Relaxed point defects in MgAl2O4 (P3m1)

Each is one defect in a periodic cell, named by the atoms that it adds and removes. Nearby atoms may have rearranged, and its site needn't be the most stable one. Unless it was free, the lattice is the bulk crystal's, which may come from another functional.

One O vacancy (Al36Mg18O71, charge +2), loosely relaxed in r2SCAN:
125
Lattice="8.5657 4.9454 0 0 9.8908 0 0 0 14.067" pbc="T T T"
Al 0.003 4.975 0.022
Al 5.706 4.974 0.022
Al 1.4 7.407 0.022
Al 4.309 7.407 0.022
Al 7.114 7.401 0.022
Al 7.16 12.346 0.022
O 2.854 1.648 0.97
O -0.001 6.594 1.042
O 5.71 6.594 1.042
O 0.011 1.735 1.147
O 1.358 4.068 1.148
O 4.35 4.068 1.147
O 1.507 9.034 1.147
O 4.201 9.034 1.148
O 5.697 11.625 1.147
O 7.05 4.071 1.157
O 2.854 6.695 1.157
O 7.224 9.016 1.157
Al 8.557 4.942 1.764
Al 2.854 4.954 1.764
Al 5.717 9.887 1.764
Al 0.008 3.292 2.414
Al 5.699 3.291 2.414
Al 2.854 8.253 2.414
Mg 2.853 1.648 2.932
Mg 5.709 6.593 3.03
Mg 8.564 11.539 3.03
O 1.271 2.562 3.547
O 4.436 2.562 3.547
O 0.004 4.744 3.538
O 5.705 4.743 3.538
O 8.559 4.942 3.523
O 2.854 4.952 3.523
O 1.599 7.523 3.538
O 4.109 7.523 3.538
O 7.314 7.515 3.538
O 2.854 9.711 3.547
O 5.715 9.888 3.523
O 6.959 12.461 3.538
Al 1.409 4.138 4.684
Al 4.299 4.138 4.684
Al 7.124 4.114 4.697
Al 2.853 6.609 4.697
Al 8.541 6.601 4.684
Al 1.421 9.043 4.684
Al 4.287 9.043 4.684
Al 7.15 9.059 4.697
Al 5.732 11.546 4.684
O 1.279 0.74 5.641
O 2.854 3.467 5.641
O 1.537 5.713 5.642
O 4.17 5.713 5.641
O 7.241 5.702 5.642
O 5.715 8.366 5.642
O 4.429 10.63 5.641
O 7.032 10.647 5.642
O 8.558 13.312 5.642
O 0.009 3.291 5.674
O 5.7 3.291 5.674
O 2.854 8.254 5.674
Mg 2.854 1.649 6.032
Mg 5.709 6.594 6.424
Mg 8.564 11.539 6.424
Mg 8.552 4.939 7.042
Mg 2.854 4.959 7.041
Mg 5.721 9.884 7.041
Mg 0.007 3.293 7.663
Mg 5.701 3.292 7.663
Mg 2.854 8.252 7.663
O 0.041 1.515 8.431
O 1.564 4.152 8.431
O 4.144 4.152 8.432
O 7.238 4.18 8.408
O 2.854 6.476 8.408
O 5.709 6.594 8.415
O 7.035 9.126 8.408
O 1.331 9.17 8.431
O 4.377 9.169 8.431
O 5.668 11.405 8.431
O 8.564 11.54 8.416
Al 7.103 5.747 9.409
Al 1.428 5.811 9.409
Al 4.279 5.811 9.409
Al 5.747 8.223 9.409
Al 7.172 10.692 9.409
Al 8.528 13.17 9.409
Al 1.242 0.718 9.564
Al 2.855 3.51 9.565
Al 4.466 10.608 9.565
O 1.623 2.359 10.463
O 4.085 2.359 10.464
O 8.483 4.898 10.482
O 2.854 5.04 10.482
O 5.792 9.844 10.482
O 2.854 10.118 10.463
O 0.033 5.137 10.564
O 5.675 5.136 10.564
O 6.989 7.293 10.564
O 1.244 7.353 10.564
O 4.465 7.352 10.564
O 7.286 12.238 10.563
Mg 0 3.296 11.127
Mg 5.709 3.297 11.127
Mg 2.854 8.244 11.127
Al 2.854 1.648 11.718
Al -0.001 6.595 11.738
Al 5.71 6.594 11.738
Mg 8.531 4.926 12.374
Mg 2.854 4.984 12.374
Mg 5.743 9.872 12.374
O 1.578 0.912 12.958
O 2.854 3.122 12.958
O 1.272 5.865 13.029
O 4.437 5.864 13.029
O 6.978 5.856 13.029
O 5.714 8.061 13.029
O 4.13 10.803 12.958
O 7.297 10.802 13.029
O 8.56 13.007 13.029
O 0.003 3.295 13.172
O 5.705 3.294 13.172
O 2.855 8.248 13.172
Al 1.446 2.462 14.053
Al 4.262 2.461 14.053
Al 2.854 9.913 14.053

One Al vacancy (Al35Mg18O72, charge -3), loosely relaxed in r2SCAN:
125
Lattice="8.5657 4.9454 0 0 9.8908 0 0 0 14.067" pbc="T T T"
Al 4.237 2.446 0.012
Al 1.406 2.451 0.037
Al 5.741 4.937 0.037
Al 0.001 4.999 0.012
Al 1.42 7.448 0.037
Al 4.329 7.391 0.012
Al 7.161 7.396 0.038
Al 2.826 9.882 0.037
Al 7.146 12.394 0.037
O 2.85 1.645 1.013
O 0 6.601 1.013
O 5.717 6.59 1.013
O 0.001 1.992 1.102
O 6.84 3.949 1.102
O 4.29 4.049 1.143
O 1.362 4.152 1.143
O 2.915 6.636 1.143
O 1.726 8.894 1.102
O 4.276 8.994 1.143
O 7.205 9.097 1.143
O 5.651 11.581 1.143
Al 2.856 4.946 1.762
Al 5.711 9.891 1.762
Al 0 3.276 2.389
Al 5.728 3.307 2.389
Al 2.838 8.252 2.389
Mg 2.799 1.616 2.974
Mg 5.768 6.561 2.974
Mg 0 6.659 2.974
O 4.432 2.559 3.531
O 0 4.773 3.53
O 2.855 4.945 3.533
O 4.134 7.504 3.531
O 5.711 9.891 3.533
O 1.264 2.597 3.562
O 5.685 4.741 3.562
O 1.617 7.497 3.562
O 7.302 7.543 3.562
O 2.882 9.687 3.562
O 6.948 12.443 3.562
O 0 0 3.742
Al 0 1.595 4.673
Al 1.415 4.114 4.683
Al 4.296 4.114 4.683
Al 7.184 4.148 4.673
Al 2.855 6.609 4.683
Al 1.382 9.093 4.673
Al 4.27 9.059 4.683
Al 7.151 9.059 4.683
Al 5.711 11.554 4.683
O 1.339 0.773 5.727
O 0.001 3.304 5.675
O 5.705 3.293 5.675
O 2.862 3.433 5.652
O 1.543 5.696 5.651
O 4.162 5.707 5.651
O 7.227 5.719 5.727
O 2.862 8.239 5.675
O 0 8.344 5.727
O 5.704 8.379 5.651
O 7.024 10.641 5.651
O 4.405 10.653 5.651
Mg 2.876 1.66 6.441
Mg 0 6.57 6.441
Mg 5.69 6.606 6.441
Mg 2.856 4.946 7.039
Mg 5.711 9.891 7.039
Mg 0 0 7.06
Mg 0.001 3.282 7.651
Mg 5.724 3.304 7.651
Mg 2.842 8.25 7.651
O 0.001 1.527 8.429
O 2.859 1.651 8.429
O 1.533 4.182 8.401
O 4.179 4.182 8.401
O 7.244 4.182 8.429
O 2.856 6.473 8.401
O 0 6.59 8.429
O 5.707 6.596 8.429
O 1.322 9.128 8.429
O 4.388 9.127 8.401
O 7.034 9.127 8.401
O 5.711 11.419 8.401
Al 1.416 0.817 9.424
Al 2.855 3.306 9.41
Al 1.436 5.766 9.41
Al 4.275 5.765 9.41
Al 7.151 5.763 9.424
Al 0 8.257 9.424
Al 5.712 8.252 9.41
Al 4.291 10.71 9.41
Al 7.13 10.711 9.41
O 2.856 4.945 10.428
O 5.711 9.891 10.428
O 0.001 0 10.459
O 1.594 2.379 10.56
O 4.111 2.373 10.562
O 0 5.144 10.562
O 5.709 5.136 10.56
O 1.264 7.321 10.56
O 4.455 7.319 10.562
O 6.972 7.325 10.561
O 2.858 10.081 10.56
O 7.303 12.267 10.56
Mg 0.001 3.304 11.134
Mg 5.705 3.294 11.133
Mg 2.862 8.239 11.134
Al 2.845 1.642 11.747
Al 0.001 6.607 11.747
Al 5.722 6.588 11.747
Mg 2.856 4.945 12.341
Mg 5.711 9.891 12.341
Mg 0 0 12.387
O 1.581 0.912 12.999
O 2.829 3.115 13.005
O 4.454 5.837 13.005
O 1.284 5.884 13.005
O 6.986 5.858 12.999
O 0 8.066 12.999
O 5.738 8.06 13.005
O 4.112 10.783 13.005
O 7.283 10.829 13.005
O 5.647 3.26 13.118
O 0 3.371 13.118
O 2.92 8.206 13.118

One interstitial O atom (Al36Mg18O73, charge -2), relaxed in r2SCAN:
127
Lattice="8.5657 4.9454 0 0 9.8908 0 0 0 14.067" pbc="T T T"
Al 4.301 2.617 0.04
Al 5.847 5.03 0.03
Al 1.412 7.24 0.03
Al 4.292 7.336 0.011
Al 7.091 7.465 0.002
Al 2.733 9.786 0.039
Al 8.492 9.89 0.004
Al 7.203 12.379 0.011
Al 1.481 2.429 0.223
O 5.725 6.676 0.989
O 8.491 11.468 0.989
O 2.903 6.489 1.116
O 7.099 9.076 1.131
O 7.245 14.006 1.114
O 1.127 4.18 1.201
O 4.718 4.316 1.219
O 8.353 6.808 1.199
O 1.465 8.573 1.219
O 4.15 8.983 1.175
O 5.707 11.678 1.177
O 3.033 2.831 1.302
O 1.91 10.772 1.302
Al 2.919 4.637 1.727
Al 0.289 9.97 1.727
Al 5.642 9.917 1.757
Al 2.846 8.133 2.417
Al 8.495 8.27 2.42
Al 5.787 13.228 2.416
Mg 2.826 1.65 2.907
Mg 0.036 6.577 2.951
Mg 5.731 6.551 2.951
O 2.881 4.872 3.526
O 4.135 7.46 3.547
O 0.063 9.885 3.526
O 5.693 9.886 3.527
O 7.015 12.45 3.548
O 1.226 2.577 3.558
O 5.776 4.743 3.602
O 1.624 7.442 3.603
O 7.274 7.523 3.586
O 2.885 9.642 3.558
O 8.531 9.701 3.586
O 4.499 12.442 3.557
Al 0.02 1.643 4.686
Al 1.431 4.088 4.687
Al 4.311 4.079 4.691
Al 2.879 6.551 4.698
Al 1.465 9.044 4.691
Al 4.28 9.042 4.688
Al 7.149 9.047 4.72
Al 5.719 11.535 4.688
Al 7.175 13.994 4.697
O 0.006 3.28 5.699
O 2.872 3.394 5.655
O 1.56 5.662 5.658
O 4.189 5.664 5.656
O 7.286 5.689 5.657
O 2.882 8.206 5.688
O 0.032 8.357 5.656
O 5.709 8.362 5.661
O 1.341 10.633 5.655
O 4.404 10.633 5.654
O 7.022 10.637 5.661
O 5.743 13.163 5.689
Mg 0.017 6.569 6.42
Mg 5.729 6.572 6.42
Mg 2.871 11.517 6.448
Mg 2.868 4.909 7.045
Mg 0.027 9.88 7.045
Mg 5.701 9.884 7.052
Mg 0 3.285 7.676
Mg 2.869 8.221 7.665
Mg 5.725 13.17 7.665
O 0.012 1.51 8.4
O 1.543 4.161 8.4
O 4.186 4.153 8.412
O 2.862 6.446 8.389
O 0.003 6.577 8.41
O 5.715 6.582 8.409
O 1.342 9.116 8.411
O 4.387 9.12 8.417
O 7.024 9.12 8.401
O 5.705 11.405 8.417
O 2.867 11.521 8.448
O 7.259 14.063 8.39
Al 2.856 3.292 9.421
Al 1.439 5.745 9.395
Al 4.281 5.748 9.396
Al 7.154 5.755 9.396
Al 0.008 8.237 9.395
Al 5.713 8.243 9.408
Al 1.423 10.699 9.42
Al 4.295 10.696 9.434
Al 7.128 10.695 9.407
O 2.862 4.934 10.417
O 0.003 9.874 10.416
O 5.706 9.882 10.446
O 5.723 5.129 10.548
O 1.264 7.298 10.548
O 4.445 7.306 10.546
O 6.977 7.318 10.547
O 8.561 10.065 10.547
O 7.306 12.262 10.545
O 1.585 2.369 10.56
O 2.869 10.073 10.613
O 4.121 12.243 10.612
Mg 2.849 8.216 11.132
Mg 5.72 13.187 11.132
Mg 8.562 8.234 11.176
Al 5.713 6.595 11.714
Al 8.555 11.52 11.715
Al 2.811 1.662 11.779
Mg 2.864 4.938 12.312
Mg 0.001 9.869 12.312
Mg 5.622 9.931 12.357
O 2.846 3.124 12.981
O 1.245 5.793 12.977
O 4.476 5.829 12.977
O 7.016 5.898 12.976
O 0.035 8.028 12.977
O 5.669 8.082 12.975
O 1.563 10.789 12.981
O 7.246 10.813 12.977
O 2.848 8.165 13.169
O 8.538 8.247 13.184
O 4.065 10.831 13.227
O 5.763 13.215 13.169

One interstitial O atom (Al36Mg18O73, charge -1, atomic moments summing to 0.9 μB), relaxed in r2SCAN:
127
Lattice="8.5657 4.9454 0 0 9.8908 0 0 0 14.067" pbc="T T T"
Al 4.319 2.566 0.009
Al 5.807 5.011 0.02
Al 1.408 7.283 0.02
Al 4.294 7.338 0.014
Al 7.087 7.446 -0.001
Al 2.783 9.794 0.008
Al 8.504 9.903 -0.001
Al 7.202 12.375 0.013
Al 1.43 2.461 0.106
O 5.721 6.639 1.003
O 8.521 11.49 1.004
O 2.876 6.543 1.133
O 7.132 9.057 1.138
O 7.182 14 1.134
O 1.18 4.15 1.165
O 4.6 4.248 1.183
O 8.409 6.775 1.164
O 1.465 8.71 1.184
O 4.168 8.978 1.171
O 5.719 11.665 1.171
O 3.061 2.671 1.335
O 2.063 10.827 1.337
Al 2.877 4.696 1.741
Al 0.216 9.977 1.741
Al 5.661 9.906 1.763
Al 2.857 8.156 2.422
Al 8.512 8.261 2.415
Al 5.775 13.211 2.421
Mg 0.028 6.578 2.978
Mg 5.727 6.559 2.977
Mg 2.856 11.526 3.066
O 2.87 4.875 3.52
O 0.057 9.894 3.52
O 5.702 9.883 3.529
O 1.228 2.576 3.551
O 5.762 4.74 3.581
O 1.62 7.458 3.582
O 4.131 7.464 3.551
O 7.287 7.518 3.567
O 2.887 9.634 3.573
O 8.542 9.693 3.568
O 4.51 12.446 3.571
O 7.012 12.453 3.551
Al 0.016 1.645 4.693
Al 1.428 4.09 4.693
Al 4.313 4.084 4.7
Al 2.874 6.56 4.701
Al 1.464 9.04 4.701
Al 4.282 9.033 4.703
Al 7.15 9.047 4.715
Al 5.728 11.538 4.702
Al 7.166 13.994 4.701
O 2.87 3.39 5.646
O 1.555 5.668 5.648
O 4.186 5.667 5.649
O 7.279 5.691 5.648
O 0.029 8.358 5.65
O 1.344 10.638 5.646
O 0.005 3.282 5.689
O 2.875 8.203 5.692
O 5.714 8.358 5.657
O 4.403 10.634 5.651
O 7.028 10.636 5.656
O 5.744 13.172 5.691
Mg 0.016 6.573 6.43
Mg 5.725 6.571 6.43
Mg 2.872 11.517 6.465
Mg 2.864 4.913 7.045
Mg 0.022 9.882 7.046
Mg 5.705 9.882 7.055
Mg 2.866 8.22 7.67
Mg 8.562 8.232 7.671
Mg 5.725 13.172 7.67
O 0.009 1.514 8.399
O 1.539 4.162 8.399
O 4.183 4.154 8.409
O 2.859 6.446 8.391
O 0.002 6.58 8.414
O 5.712 6.581 8.414
O 1.339 9.118 8.409
O 4.385 9.121 8.417
O 7.025 9.12 8.403
O 5.704 11.406 8.417
O 7.258 14.064 8.391
O 2.864 11.522 8.455
Al 2.853 3.295 9.415
Al 1.437 5.746 9.394
Al 4.277 5.747 9.394
Al 7.152 5.755 9.394
Al 0.006 8.24 9.394
Al 5.711 8.242 9.405
Al 1.418 10.699 9.415
Al 4.296 10.695 9.431
Al 7.127 10.697 9.404
O 2.858 4.931 10.415
O 0.003 9.877 10.415
O 5.706 9.881 10.442
O 7.307 12.261 10.55
O 1.584 2.37 10.568
O 5.718 5.128 10.551
O 1.263 7.301 10.551
O 4.446 7.304 10.551
O 6.97 7.315 10.552
O 2.862 10.073 10.615
O 8.56 10.07 10.552
O 4.118 12.248 10.614
Mg 2.852 8.215 11.117
Mg 8.554 8.237 11.143
Mg 5.722 13.187 11.117
Al 5.709 6.589 11.711
Al 8.558 11.525 11.71
Al 2.817 1.659 11.755
Mg 2.858 4.939 12.306
Mg 5.647 9.915 12.342
Mg 8.564 14.818 12.306
O 1.564 0.909 13.01
O 2.84 3.12 13.007
O 1.25 5.808 12.987
O 4.462 5.827 12.988
O 7.007 5.885 12.987
O 0.029 8.039 12.988
O 5.674 8.075 12.993
O 7.254 10.811 12.993
O 2.851 8.175 13.167
O 8.54 8.245 13.171
O 4.078 10.821 13.193
O 5.756 13.207 13.167

One interstitial Mg atom (Al36Mg19O72, charge +2), loosely relaxed in r2SCAN:
127
Lattice="8.5657 4.9454 0 0 9.8908 0 0 0 14.067" pbc="T T T"
Al 1.409 2.439 0.026
Al 5.68 4.925 0.022
Al 2.871 9.913 0.018
Al 4.202 2.464 0.094
Al 7.075 7.339 0.091
Al 1.398 7.401 0.057
Al 4.285 7.388 0.056
Al 8.556 9.916 0.067
Al 7.152 12.354 0.102
O 2.813 1.631 1.051
O 5.677 6.551 1.073
O 8.542 11.516 1.059
O 1.314 4.061 1.168
O 4.324 4.059 1.183
O 2.826 6.677 1.191
O 8.544 6.681 1.166
O 1.49 9.01 1.188
O 4.18 9.011 1.188
O 7.205 9.001 1.184
O 5.691 11.619 1.215
O 7.048 13.952 1.187
Al 2.829 4.94 1.786
Al 5.691 9.879 1.774
Al 8.553 14.826 1.786
Al 5.693 3.291 2.436
Al 2.837 8.249 2.451
Al 8.548 8.243 2.453
Mg 2.829 1.64 3.043
Mg 5.688 6.596 3.056
Mg 8.56 11.534 3.061
O 4.427 2.566 3.54
O 5.694 4.751 3.538
O 2.837 4.942 3.547
O 8.547 4.95 3.549
O 5.701 9.889 3.545
O 6.961 12.46 3.541
O 1.241 2.571 3.571
O 1.584 7.52 3.581
O 4.095 7.522 3.577
O 7.292 7.515 3.572
O 2.839 9.696 3.58
O 8.556 9.693 3.573
Al 1.409 4.116 4.724
Al 4.266 4.124 4.671
Al 7.128 4.126 4.673
Al 2.848 6.61 4.726
Al 8.547 6.607 4.722
Al 1.423 9.062 4.73
Al 4.261 9.069 4.722
Al 7.135 9.069 4.719
Al 5.7 11.535 4.668
O 5.697 3.297 5.592
O 1.293 0.763 5.672
O 2.857 3.432 5.673
O 1.538 5.704 5.676
O 4.175 5.7 5.665
O 7.227 5.699 5.672
O 2.846 8.248 5.709
O 8.552 8.247 5.702
O 5.701 8.392 5.675
O 4.393 10.667 5.667
O 7.019 10.671 5.669
O 8.537 13.321 5.676
Mg 2.839 1.648 6.435
Mg 5.702 6.62 6.447
Mg 0.01 6.598 6.454
Mg 2.867 4.954 7.049
Mg 5.709 9.92 7.048
Mg 8.545 4.957 7.055
Mg 5.72 13.191 7.44
Mg 2.868 8.266 7.678
Mg 8.558 8.268 7.668
O -0.001 1.552 8.448
O 2.889 1.674 8.436
O 1.546 4.196 8.433
O 2.886 6.48 8.409
O 1.307 9.141 8.405
O 4.41 9.172 8.432
O 7.023 9.172 8.445
O 7.165 4.143 8.503
O 4.291 4.158 8.502
O 0.014 6.606 8.486
O 5.748 6.647 8.459
O 5.726 11.536 8.491
Al 2.859 3.323 9.417
Al 1.476 5.788 9.419
Al 4.281 5.844 9.441
Al 7.169 5.829 9.443
Al 0.053 8.275 9.441
Al 5.692 8.279 9.413
Al 1.45 10.705 9.408
Al 4.266 10.708 9.422
Al 7.164 10.723 9.411
Mg 5.734 3.423 9.893
O 0.011 0.032 10.436
O 2.861 4.961 10.435
O 1.702 2.358 10.547
O 5.717 9.994 10.518
O 5.751 5.211 10.561
O 1.26 7.329 10.599
O 4.458 7.356 10.594
O 2.87 10.084 10.571
O 4.215 12.267 10.635
O 6.966 7.488 10.707
O 8.491 10.058 10.672
O 7.236 12.265 10.657
Mg 0.184 3.233 11.05
Mg 2.879 8.268 11.21
Al 5.673 6.545 11.794
Al 0.034 6.625 11.784
Al 2.846 11.517 11.775
Mg 5.641 11.605 11.898
Mg 6.664 9.184 11.991
Mg 2.856 4.924 12.338
Mg 8.514 14.795 12.339
O 1.548 0.896 13.018
O 2.791 3.119 13.046
O 1.256 5.843 13.047
O 4.407 5.831 13.047
O 7.221 10.802 13.008
O 4.129 10.853 13.021
O 6.964 5.819 13.057
O 5.685 8.002 13.086
O 8.463 8.272 13.144
O 8.553 12.991 13.063
O 2.839 8.233 13.222
O 5.686 13.112 13.262

One interstitial Al atom (Al37Mg18O72, charge +3), relaxed in r2SCAN:
127
Lattice="8.5657 4.9454 0 0 9.8908 0 0 0 14.067" pbc="T T T"
Al 1.425 2.476 0.048
Al 5.666 5.006 0.045
Al 1.355 7.43 0.045
Al 4.216 2.519 0.078
Al 4.241 7.434 0.06
Al 7.1 7.411 0.147
Al 2.785 9.93 0.078
Al 8.556 9.931 0.146
Al 7.104 12.395 0.058
O 5.656 6.655 1.038
O 8.487 11.56 1.037
O 2.833 1.664 1.051
O 1.334 4.102 1.198
O 4.335 4.114 1.178
O 7.018 4.111 1.176
O 2.806 6.707 1.177
O 8.538 6.687 1.198
O 1.464 9.028 1.179
O 4.17 9.046 1.173
O 7.177 9.048 1.218
O 5.674 11.65 1.173
Al 2.831 4.973 1.804
Al 8.533 4.956 1.804
Al 5.671 9.915 1.822
Al 5.69 3.315 2.468
Al 2.831 8.253 2.47
Al 8.548 8.254 2.457
Mg 2.844 1.657 3.064
Mg 5.675 6.602 3.066
Mg 8.542 11.568 3.066
O 1.246 2.579 3.53
O 7.277 7.523 3.533
O 8.545 9.721 3.533
O 4.437 2.581 3.576
O 5.692 4.761 3.577
O 2.836 4.96 3.555
O 8.546 4.957 3.554
O 1.578 7.528 3.577
O 4.093 7.531 3.576
O 2.84 9.707 3.575
O 5.689 9.905 3.574
O 6.946 12.475 3.576
Al 1.419 4.138 4.67
Al 4.275 4.122 4.733
Al 7.113 4.13 4.736
Al 2.837 6.615 4.735
Al 8.548 6.595 4.67
Al 1.426 9.076 4.732
Al 4.259 9.069 4.741
Al 7.113 9.083 4.678
Al 5.698 11.561 4.742
O 8.548 8.254 5.565
O 1.299 0.787 5.662
O 5.697 3.303 5.71
O 2.824 3.43 5.661
O 1.518 5.7 5.671
O 4.149 5.708 5.67
O 7.245 5.729 5.672
O 2.845 8.254 5.712
O 5.712 8.376 5.691
O 7.025 10.649 5.691
O 4.392 10.653 5.696
O 8.555 13.337 5.67
Mg 2.847 1.655 6.446
Mg 0.003 6.624 6.448
Mg 5.687 6.58 6.448
Mg 0.004 0.019 7.046
Mg 2.843 4.935 7.045
Mg 5.707 9.895 7.072
Mg 8.526 8.267 7.391
Mg 2.882 8.255 7.684
Mg 5.715 13.162 7.682
O 4.17 4.164 8.412
O 2.869 6.462 8.404
O 1.335 9.145 8.413
O 2.871 11.533 8.45
O 7.26 14.069 8.405
O 1.441 4.134 8.461
O 0.017 6.582 8.464
O 5.731 6.587 8.463
O 8.564 6.579 8.461
O 4.431 9.137 8.5
O 7.113 9.083 8.543
O 5.724 11.38 8.499
Al 2.907 3.296 9.429
Al 4.276 5.744 9.403
Al 7.143 5.709 9.413
Al 1.484 5.8 9.412
Al 5.68 8.201 9.429
Al 0.02 8.264 9.405
Al 1.457 10.673 9.43
Al 4.259 10.731 9.434
Al 7.159 10.765 9.43
Mg 0.115 3.233 9.726
O 2.863 4.942 10.425
O 0.009 9.889 10.426
O 1.596 2.378 10.558
O 5.736 5.136 10.581
O 1.278 7.303 10.582
O 4.469 7.319 10.595
O 7.028 7.37 10.626
O 8.553 10.014 10.627
O 2.881 10.083 10.62
O 4.13 12.249 10.619
O 7.318 12.255 10.595
O 5.793 9.847 10.684
Mg 5.719 3.303 11.158
Mg 2.857 8.235 11.16
Al 2.783 1.692 11.746
Al 5.685 6.549 11.738
Al 0.026 6.641 11.738
Mg 7.549 8.829 11.802
Mg 2.789 4.954 12.327
Mg 8.527 5.001 12.328
Al 5.516 10.007 12.419
O 1.562 0.928 13.045
O 2.834 3.132 13.045
O 1.188 5.869 13.049
O 4.403 5.926 13.022
O 6.936 5.931 13.05
O 5.737 8.272 12.99
O 7.128 10.686 12.99
O 8.493 13.009 13.023
O 4.129 10.807 13.055
O 5.673 3.316 13.207
O 2.823 8.268 13.209
O 8.522 8.27 13.32

One interstitial Al atom (Al37Mg18O72, charge +2, atomic moments summing to 0.5 μB), loosely relaxed in r2SCAN:
127
Lattice="8.5657 4.9454 0 0 9.8908 0 0 0 14.067" pbc="T T T"
Al 1.426 2.476 0.033
Al 5.67 5.002 0.046
Al 1.36 7.427 0.046
Al 4.214 2.526 0.071
Al 0.009 4.979 0.131
Al 4.234 7.421 0.068
Al 7.116 7.396 0.13
Al 2.777 9.926 0.072
Al 7.113 12.407 0.069
O 2.836 1.661 1.049
O 5.66 6.649 1.04
O 8.494 11.558 1.041
O 1.35 4.09 1.19
O 4.331 4.136 1.177
O 7.025 4.133 1.18
O 2.79 6.688 1.18
O 8.556 6.679 1.19
O 1.44 9.021 1.176
O 4.069 8.982 1.214
O 7.268 8.993 1.232
O 5.677 11.77 1.214
Al 5.671 9.916 1.621
Al 2.828 4.968 1.802
Al 8.534 4.961 1.803
Al 8.56 8.248 2.445
Al 5.688 3.332 2.465
Al 2.814 8.247 2.465
Mg 2.855 1.65 3.05
Mg 5.673 6.616 3.054
Mg 8.529 11.562 3.055
O 1.255 2.574 3.535
O 7.288 7.511 3.533
O 8.562 9.717 3.534
O 5.69 9.904 3.467
O 4.43 2.599 3.582
O 5.689 4.775 3.585
O 2.834 4.96 3.558
O 8.544 4.96 3.559
O 1.566 7.525 3.586
O 4.076 7.519 3.582
O 2.821 9.702 3.582
O 6.95 12.495 3.583
Al 7.106 9.087 4.634
Al 1.418 4.137 4.67
Al 4.271 4.123 4.736
Al 7.11 4.134 4.74
Al 2.832 6.614 4.739
Al 8.548 6.598 4.67
Al 1.421 9.078 4.737
Al 4.263 9.073 4.702
Al 5.696 11.556 4.702
O 8.54 8.259 5.564
O 1.295 0.791 5.67
O 5.693 3.298 5.713
O 2.82 3.431 5.67
O 1.514 5.701 5.678
O 4.145 5.708 5.679
O 7.242 5.732 5.678
O 2.848 8.259 5.712
O 5.71 8.384 5.664
O 7.016 10.647 5.665
O 4.397 10.651 5.669
O 8.551 13.34 5.679
Mg 2.853 1.651 6.442
Mg 5.683 6.59 6.445
Mg 8.557 11.567 6.445
Mg 0 0.023 7.049
Mg 2.837 4.938 7.049
Mg 5.703 9.897 7.069
Mg 8.516 8.273 7.393
Mg 2.886 8.26 7.688
Mg 5.713 13.156 7.689
O 4.168 4.17 8.406
O 2.863 6.464 8.403
O 1.33 9.145 8.406
O 2.879 11.528 8.444
O 7.256 14.074 8.404
O 0 1.638 8.459
O 1.438 4.13 8.459
O 0.012 6.582 8.463
O 5.728 6.593 8.464
O 4.436 9.139 8.519
O 5.727 11.373 8.518
O 7.105 9.088 8.564
Al 2.911 3.293 9.429
Al 4.273 5.746 9.409
Al 7.141 5.714 9.418
Al 1.479 5.799 9.418
Al 0.018 8.266 9.409
Al 1.461 10.672 9.429
Al 5.677 8.206 9.462
Al 4.268 10.726 9.476
Al 7.155 10.766 9.462
Mg 0.116 3.233 9.746
O 2.859 4.941 10.422
O 0.008 9.893 10.421
O 1.601 2.375 10.55
O 5.736 5.133 10.584
O 1.28 7.306 10.584
O 4.464 7.302 10.594
O 7.029 7.361 10.617
O 8.563 10.018 10.618
O 2.862 10.084 10.606
O 4.122 12.265 10.605
O 7.332 12.269 10.595
O 5.782 9.852 10.803
Mg 2.867 8.242 11.168
Mg 5.719 13.182 11.168
Al 2.785 1.691 11.749
Al 5.689 6.548 11.757
Al 0.031 6.639 11.757
Mg 7.497 8.862 11.788
Mg 2.798 4.956 12.325
Mg 8.53 4.992 12.325
Al 5.54 9.992 12.693
O 1.541 0.927 13.046
O 2.824 3.15 13.046
O 4.401 5.908 13.031
O 5.769 8.157 12.951
O 7.243 10.71 12.951
O 4.051 10.851 12.993
O 8.506 13.02 13.031
O 1.227 5.876 13.055
O 6.947 5.893 13.054
O 5.679 3.318 13.2
O 2.822 8.263 13.2
O 8.533 8.264 13.285
